Relaxed crystal structures

TiPt3 (P63/mmc), relaxed in r2SCAN:
{"group": "P6_3/mmc", "cell": {"a": 5.551, "c": 9.039}, "sites": [["Ti", "2a", 0, 0, 0], ["Ti", "2c", "1/3", "2/3", 0.25], ["Pt", "6g", 0.5, 0, 0], ["Pt", "6h", 0.8332, 0.6664, 0.25]]}

TiNi3 (P63/mmc), relaxed in r2SCAN:
{"group": "P6_3/mmc", "cell": {"a": 5.053, "c": 8.237}, "sites": [["Ti", "2a", 0, 0, 0], ["Ti", "2c", "1/3", "2/3", 0.25], ["Ni", "6g", 0.5, 0, 0], ["Ni", "6h", 0.8278, 0.6556, 0.25]]}

HfTiPt6 (P4/mmm), relaxed in r2SCAN:
{"group": "P4/mmm", "cell": {"a": 3.965, "c": 7.93}, "sites": [["Ti", "1a", 0, 0, 0], ["Hf", "1b", 0, 0, 0.5], ["Pt", "1c", 0.5, 0.5, 0], ["Pt", "1d", 0.5, 0.5, 0.5], ["Pt", "4i", 0, 0.5, 0.2439]]}

TiTaIrPt5 (P4/mmm), relaxed in r2SCAN:
{"group": "P4/mmm", "cell": {"a": 3.917, "c": 7.932}, "sites": [["Ti", "1a", 0, 0, 0], ["Ta", "1b", 0, 0, 0.5], ["Pt", "1c", 0.5, 0.5, 0], ["Ir", "1d", 0.5, 0.5, 0.5], ["Pt", "4i", 0, 0.5, 0.2503]]}

TiRh9 (P4/m), relaxed in r2SCAN:
{"group": "P4/m", "cell": {"a": 6.016, "c": 3.821}, "sites": [["Ti", "1a", 0, 0, 0], ["Rh", "4j", 0.3958, 0.1963, 0], ["Rh", "4k", 0.1031, 0.2987, 0.5], ["Rh", "1d", 0.5, 0.5, 0.5]]}

TiRh6Ir3 (C2/m), relaxed in r2SCAN:
{"group": "C2/m", "cell": {"a": 4.672, "b": 13.55, "c": 4.677, "beta": 109.39}, "sites": [["Ti", "2a", 0, 0, 0], ["Ir", "2d", 0, 0.5, 0.5], ["Ir", "4h", 0, 0.1007, 0.5], ["Rh", "4h", 0, 0.2998, 0.5], ["Rh", "4g", 0, 0.2013, 0], ["Rh", "4g", 0, 0.4024, 0]]}

TiRh5Ir4 (R-3m), relaxed in r2SCAN:
{"group": "R-3m", "cell": {"a": 5.411, "c": 33.129}, "sites": [["Ti", "6c", 0, 0, 0.3996], ["Ir", "18h", 0.4998, 0.5002, 0.4003], ["Ir", "6c", 0, 0, 0.2021], ["Rh", "18h", 0.4999, 0.5001, 0.2], ["Rh", "3a", 0, 0, 0], ["Rh", "9e", 0.5, 0, 0]]}

TiRh5Ir4 (P4/mmm), relaxed in r2SCAN:
{"group": "P4/mmm", "cell": {"a": 3.822, "c": 19.17}, "sites": [["Ir", "2f", 0, 0.5, 0], ["Ti", "2g", 0, 0, 0.0998], ["Ir", "2h", 0.5, 0.5, 0.1013], ["Ir", "4i", 0, 0.5, 0.2022], ["Rh", "2g", 0, 0, 0.3035], ["Rh", "2h", 0.5, 0.5, 0.3011], ["Rh", "4i", 0, 0.5, 0.4012], ["Rh", "1b", 0, 0, 0.5], ["Rh", "1d", 0.5, 0.5, 0.5]]}

TiRh5Ir4 (C2/m), relaxed in r2SCAN:
{"group": "C2/m", "cell": {"a": 9.371, "b": 5.416, "c": 11.47, "beta": 105.81}, "sites": [["Ti", "4i", 0.4012, 0, 0.202], ["Ir", "4i", 0.9002, 0, 0.1999], ["Ir", "8j", 0.6511, 0.2503, 0.201], ["Ir", "4e", 0.25, 0.25, 0], ["Rh", "2a", 0, 0, 0], ["Rh", "2b", 0, 0.5, 0], ["Rh", "4i", 0.2017, 0, 0.6055], ["Rh", "4i", 0.6998, 0, 0.6006], ["Rh", "8j", 0.4502, 0.2497, 0.6002]]}
